Relaxed point defects in C6H12O3N2 (P-1)

Each is one defect in a periodic cell, named by the atoms that it adds and removes. Nearby atoms may have rearranged, and its site needn't be the most stable one. Unless it was free, the lattice is the bulk crystal's, which may come from another functional.

F in place of one O atom (C36FH72N12O17, charge +1), loosely relaxed in HSE06:
138
Lattice="-4.6954 2.4376 -8.2647 5.3761 -4.0992 -8.223 -10.4934 -6.5091 0.0181" pbc="T T T"
O -1.539 -2.986 -16.16
N -8.71 -7.511 -15.021
H -4.434 -5.567 -14.761
H -1.7 -3.762 -14.664
C -9.944 -7.266 -14.308
H 0.069 -1.707 -14.079
O -1.907 -4.073 -13.755
H -8.235 -4.839 -13.546
C -6.865 -7.374 -13.429
H -9.732 -6.736 -13.378
O -7.06 -6.15 -13.358
H -2.203 -2.557 -13.005
N -2.387 -1.565 -12.792
N -5.986 -8.012 -12.669
H -5.939 -4.893 -12.591
H -1.753 -1.04 -12.203
H -5.354 -7.433 -12.109
N -5.304 -4.321 -12.032
H -5.509 -3.334 -11.848
H 1.322 -3.251 -11.788
O -11.135 -6.202 -11.392
H -1.552 -5.623 -11.353
H -8.192 -5.501 -11.353
O -4.242 -6.188 -11.331
C -4.42 -4.959 -11.279
C -11.266 -4.934 -11.27
O -5.744 -1.706 -11.07
H -10.387 -6.842 -10.905
H -6.85 -9.652 -10.81
H -10.11 -3.226 -10.795
H -3.303 -3.196 -10.797
H -0.864 -4.125 -10.73
H -7.656 -3.996 -10.602
F 0.788 -1.327 -10.594
C -1.33 -5.07 -10.44
C -8.07 -4.986 -10.4
C -10.451 -4.135 -10.294
C -3.647 -4.103 -10.294
C 3.264 -4.028 -10.311
H -5.936 -2.004 -10.153
H -3.274 -0.208 -10.001
H -6.78 -6.659 -9.913
N -9.353 -4.856 -9.737
N -2.55 -4.805 -9.708
C -0.471 -5.885 -9.467
H -11.133 -3.834 -9.491
H -4.34 -3.802 -9.503
H 2.591 -3.698 -9.517
H 0.637 -2.016 -9.494
C -3.68 0.663 -9.491
C -7.213 -5.795 -9.415
H -8.761 -2.117 -9.155
H -5.503 -8.628 -9.131
H -13.342 -5.265 -9.075
H 0.355 -5.285 -9.086
H -2.015 -2.08 -9.134
H -6.392 -5.187 -9.042
C -9.458 -5.524 -8.579
C -2.67 -5.492 -8.564
O -6.119 -2.682 -8.602
O 0.663 -2.634 -8.628
C -5.893 1.075 -8.637
H -1.702 -7.351 -8.385
H -4.938 -0.787 -8.414
C -4.655 0.267 -8.383
C -1.422 -6.296 -8.343
C -8.155 -6.203 -8.282
H -8.333 -7.276 -8.232
C -5.128 -8.445 -8.124
H -4.847 -7.391 -8.079
C -8.401 -1.902 -8.148
C -1.637 -1.87 -8.132
H -8.156 -0.838 -8.125
H -1.392 -0.806 -8.096
C -3.886 -9.253 -7.892
O -10.495 -5.562 -7.905
C -7.134 -2.662 -7.889
C -0.386 -2.631 -7.893
O -3.669 -5.454 -7.832
H -10.165 -2.944 -7.421
H -3.386 -2.926 -7.399
H 3.581 -2.944 -7.419
H -4.289 0.467 -7.375
H -1.037 -6.12 -7.338
H -7.813 -5.899 -7.293
H 1.333 -4.386 -7.07
C -6.089 -8.859 -7.009
H -12.29 -4.395 -7.006
H -5.472 -4.351 -6.951
C -9.358 -2.323 -7.033
C -2.569 -2.326 -7.005
N -0.44 -3.334 -6.794
N -7.247 -3.332 -6.736
H -6.509 -7.997 -6.496
H -2.997 -1.481 -6.473
H -10.719 -6.199 -6.34
H -3.906 -6.177 -6.306
C 0.656 -4.094 -6.263
C -12.994 -4.121 -6.216
C -6.159 -4.049 -6.155
C -1.693 -3.161 -6.068
C -8.5 -3.118 -6.041
H 0.278 -5.004 -5.795
H -8.945 -4.081 -5.778
H -2.115 -4.143 -5.849
H -13.336 -5.046 -5.745
H -6.515 -4.957 -5.664
O -10.946 -6.508 -5.436
O -4.104 -6.492 -5.396
H -6.723 -0.759 -5.383
H 0.12 -0.772 -5.31
C 1.456 -3.297 -5.25
C -5.367 -3.219 -5.165
O 1.327 -2.064 -5.155
H -1.487 -2.654 -5.128
H -8.327 -2.564 -5.118
O -5.532 -1.989 -5.085
H -11.14 -4.893 -4.647
H -4.283 -4.865 -4.629
N -4.478 -3.877 -4.435
H -8.091 -7.356 -4.295
H -4.506 -0.697 -4.304
H -3.839 -3.314 -3.874
N -7.476 -6.771 -3.715
N -3.861 -0.126 -3.749
H -7.675 -5.766 -3.553
O -2.734 -1.986 -3.158
H -0.008 -1.462 -3.134
C -2.925 -0.767 -3.056
H -8.448 -3.43 -2.985
H -1.58 -3.338 -2.924
O -7.913 -4.231 -2.839
H -9.813 -6.489 -2.438
C 0.196 -0.927 -2.207
H -8.096 -4.497 -1.908
H -5.415 -2.645 -1.75
N -1.041 -0.666 -1.505
O -8.251 -5.188 -0.387

F in place of one O atom (C36FH72N12O17, atomic moments summing to 0.6 μB), loosely relaxed in HSE06:
138
Lattice="-4.6954 2.4376 -8.2647 5.3761 -4.0992 -8.223 -10.4934 -6.5091 0.0181" pbc="T T T"
O -1.549 -2.976 -16.214
N -8.755 -7.497 -14.921
H -4.461 -5.597 -14.773
H -1.734 -3.747 -14.713
C -9.959 -7.226 -14.163
H 0.062 -1.656 -13.884
O -1.944 -4.082 -13.813
H -8.083 -4.737 -13.54
C -6.856 -7.374 -13.398
H -9.717 -6.66 -13.26
O -7.037 -6.148 -13.338
H -2.233 -2.54 -13.008
N -2.451 -1.56 -12.796
N -5.963 -8.011 -12.653
H -5.965 -4.85 -12.587
H -1.863 -0.997 -12.178
H -5.325 -7.428 -12.108
N -5.326 -4.27 -12.042
H -5.535 -3.283 -11.86
H 1.327 -3.24 -11.726
C -11.039 -5.014 -11.466
H -1.598 -5.606 -11.428
O -4.264 -6.134 -11.334
H -8.263 -5.654 -11.299
C -4.438 -4.905 -11.293
O -11.411 -6.318 -11.159
O -5.75 -1.691 -11.051
H -10.625 -6.871 -10.963
H -6.764 -9.628 -10.846
H -0.858 -4.124 -10.823
H -3.301 -3.141 -10.837
H -10.138 -3.251 -10.72
F 0.863 -1.681 -10.749
H -7.675 -4.128 -10.646
C -1.342 -5.055 -10.523
C -8.103 -5.096 -10.376
C -10.47 -4.219 -10.334
C -3.641 -4.046 -10.329
C 3.333 -3.987 -10.333
H -5.968 -1.993 -10.142
H -3.133 -0.113 -9.896
H -6.788 -6.734 -9.838
N -2.542 -4.763 -9.765
H 0.711 -2.136 -9.755
N -9.37 -4.902 -9.702
C -0.481 -5.89 -9.568
H -11.224 -4.032 -9.559
H -4.316 -3.744 -9.524
H 2.661 -3.63 -9.55
C -7.241 -5.865 -9.367
C -3.628 0.722 -9.412
H 0.352 -5.3 -9.188
H -8.786 -2.191 -9.153
H -1.965 -2.013 -9.201
H -5.571 -8.547 -8.979
H -13.346 -5.165 -8.951
H -6.429 -5.237 -9.004
O 0.667 -2.729 -8.688
C -5.875 1.098 -8.651
C -2.655 -5.472 -8.636
O -6.135 -2.693 -8.597
H -1.727 -7.351 -8.495
C -9.472 -5.53 -8.529
H -4.932 -0.77 -8.456
C -1.424 -6.304 -8.44
C -4.65 0.281 -8.368
H -8.405 -7.32 -8.191
C -8.187 -6.252 -8.23
C -8.426 -1.94 -8.155
C -1.591 -1.87 -8.187
H -8.196 -0.873 -8.157
H -1.297 -0.82 -8.105
C -5.186 -8.397 -7.97
C -0.37 -2.692 -7.969
H -4.903 -7.345 -7.896
O -3.651 -5.43 -7.901
C -7.148 -2.677 -7.882
C -3.942 -9.213 -7.78
O -10.486 -5.522 -7.812
H -3.361 -2.923 -7.503
H -1.026 -6.147 -7.437
H -10.167 -2.996 -7.407
H 3.563 -2.965 -7.281
H -4.335 0.438 -7.336
H -7.83 -5.974 -7.238
H 1.295 -4.448 -7.082
C -2.556 -2.32 -7.089
H -12.349 -4.398 -6.967
C -9.372 -2.356 -7.029
C -6.134 -8.849 -6.861
H -5.472 -4.354 -6.916
N -0.476 -3.399 -6.864
N -7.247 -3.327 -6.719
H -3.003 -1.476 -6.57
H -6.592 -8.011 -6.341
H -10.742 -6.185 -6.291
H -3.659 -6.057 -6.337
C 0.601 -4.152 -6.291
C -13.025 -4.12 -6.154
C -6.152 -4.029 -6.124
C -1.707 -3.154 -6.125
C -8.502 -3.121 -6.023
H -2.168 -4.106 -5.861
H 0.22 -5.059 -5.82
H -13.358 -5.04 -5.669
H -8.93 -4.085 -5.741
H -6.503 -4.921 -5.597
O -10.997 -6.498 -5.393
O -3.745 -6.279 -5.385
H -6.726 -0.743 -5.444
C 1.376 -3.332 -5.272
H 0.062 -0.766 -5.257
C -5.351 -3.167 -5.168
H -1.477 -2.614 -5.208
O 1.19 -2.111 -5.181
H -8.335 -2.548 -5.111
O -5.513 -1.932 -5.124
H -11.126 -4.897 -4.626
H -4.249 -4.789 -4.598
H -7.968 -7.396 -4.406
N -4.461 -3.8 -4.424
H -4.455 -0.674 -4.298
N -7.247 -6.797 -4.015
H -3.813 -3.221 -3.889
H -7.59 -5.897 -3.681
N -3.816 -0.099 -3.741
O -2.654 -1.948 -3.187
H 0.09 -1.473 -3.087
C -2.862 -0.732 -3.069
H -8.501 -3.4 -2.902
H -1.551 -3.303 -2.917
O -7.984 -4.217 -2.806
H -9.731 -6.479 -2.43
C 0.271 -0.905 -2.175
H -8.145 -4.514 -1.887
H -5.444 -2.652 -1.864
N -0.987 -0.63 -1.503
O -8.321 -5.135 -0.289

F in place of one O atom (C36FH72N12O17, charge -1), loosely relaxed in HSE06:
138
Lattice="-4.6954 2.4376 -8.2647 5.3761 -4.0992 -8.223 -10.4934 -6.5091 0.0181" pbc="T T T"
O -1.648 -3.046 -16.079
N -8.851 -7.381 -14.884
H -4.346 -5.623 -14.637
H -1.898 -3.801 -14.541
C -7.795 -8.15 -14.3
C -10.089 -7.101 -14.176
H -4.431 -2.545 -13.81
H -0.037 -1.521 -13.838
O -2.162 -4.166 -13.671
H -8.175 -4.855 -13.617
H -1.508 -4.861 -13.493
C -6.89 -7.325 -13.408
H -9.886 -6.498 -13.29
O -7.028 -6.092 -13.328
H -2.079 -2.433 -12.816
N -5.953 -7.981 -12.747
N -2.318 -1.461 -12.613
H -5.959 -4.817 -12.535
H -5.292 -7.417 -12.211
N -5.314 -4.253 -11.979
H 1.002 -3.543 -11.95
H -1.667 -0.92 -12.039
F 0.102 -2.584 -11.88
H -5.499 -3.263 -11.769
O -4.235 -6.139 -11.387
H -8.483 -5.409 -11.378
H -1.438 -5.751 -11.332
C -4.394 -4.909 -11.295
H -8.913 -7.994 -11.191
O -11.153 -6.048 -11.172
C -11.339 -4.831 -11.194
H -8.247 -7.672 -11.063
H -3.125 -7.389 -11.049
O -5.645 -1.704 -10.981
H -0.817 -4.154 -10.877
H -3.18 -3.199 -10.854
H -7.769 -3.909 -10.762
H 3.515 -3.305 -10.847
C -1.236 -5.087 -10.491
C -8.228 -4.857 -10.473
C -3.554 -4.085 -10.338
C -10.554 -3.928 -10.249
H -6.811 -6.455 -10.073
H -5.853 -1.997 -10.068
N -2.473 -4.828 -9.772
H -3.274 -0.173 -9.769
N -9.428 -4.614 -9.696
H 2.419 -3.834 -9.578
C -7.345 -5.678 -9.53
H -4.213 -3.755 -9.531
C -0.355 -5.768 -9.441
H -11.226 -3.643 -9.436
C -3.738 0.698 -9.313
H -1.624 -2.25 -9.245
H -5.624 -8.604 -9.057
H -6.598 -5.036 -9.066
H -8.76 -2.112 -9.097
H 0.347 -5.05 -9.02
H -13.433 -5.18 -8.91
H -8.613 -7.272 -8.703
C -2.588 -5.489 -8.621
C -9.541 -5.4 -8.619
H -1.572 -7.323 -8.469
C -8.308 -6.242 -8.491
O -6.108 -2.699 -8.54
C -5.989 1.045 -8.536
C -1.325 -6.263 -8.371
O 0.978 -2.676 -8.416
H -1.107 -0.872 -8.31
C -1.347 -1.932 -8.239
H -4.955 -0.755 -8.194
C -4.722 0.311 -8.209
C -8.393 -1.932 -8.087
C -5.268 -8.382 -8.049
H -5.003 -7.323 -8.033
H -8.127 -0.876 -8.031
O -3.599 -5.458 -7.901
O -10.532 -5.413 -7.875
C -7.144 -2.731 -7.862
C -4.016 -9.164 -7.772
C -0.104 -2.674 -7.835
H -3.25 -2.771 -7.567
H -7.936 -6.223 -7.467
H -10.216 -2.9 -7.397
H 3.464 -2.918 -7.354
H -0.983 -6.109 -7.348
C -2.383 -2.252 -7.159
H -4.398 0.575 -7.202
H -5.522 -4.536 -7.009
C -9.357 -2.373 -6.986
C -6.241 -8.787 -6.943
H -12.551 -4.478 -6.87
H 1.382 -4.45 -6.801
N -7.301 -3.514 -6.79
N -0.356 -3.369 -6.708
H -2.741 -1.347 -6.673
H -6.721 -7.927 -6.483
H -10.688 -6.186 -6.371
H -3.778 -6.172 -6.401
C -6.209 -4.235 -6.215
C -8.545 -3.305 -6.076
C -1.661 -3.14 -6.131
H -2.174 -4.092 -5.973
C 0.673 -4.103 -6.046
H -9.04 -4.262 -5.908
H -6.561 -5.137 -5.71
O -4.01 -6.487 -5.498
H -13.592 -4.869 -5.487
O -10.878 -6.463 -5.449
H 0.129 -0.769 -5.311
C -5.43 -3.36 -5.246
H -1.569 -2.646 -5.164
O -5.647 -2.142 -5.207
H -8.341 -2.847 -5.108
C 1.455 -3.267 -5.048
O 1.235 -2.045 -4.943
H -11.152 -4.876 -4.711
H -4.284 -4.947 -4.691
N -4.519 -3.967 -4.498
H -4.366 -1.061 -4.451
H -8.169 -7.263 -4.226
H -3.885 -3.377 -3.948
N -3.822 -0.406 -3.888
N -7.517 -6.653 -3.729
H -7.75 -5.674 -3.549
O -2.734 -2.218 -3.094
C -2.962 -0.98 -3.087
H -0.017 -1.551 -2.996
H -1.543 -3.376 -2.871
O -7.977 -4.102 -2.698
H -5.547 -5.454 -2.498
H -9.921 -6.525 -2.338
C 0.123 -0.974 -2.083
C -2.235 -0.085 -2.098
H -8.192 -4.419 -1.793
H -5.147 -2.472 -1.661
N -1.152 -0.748 -1.433
O -8.374 -5.112 -0.258
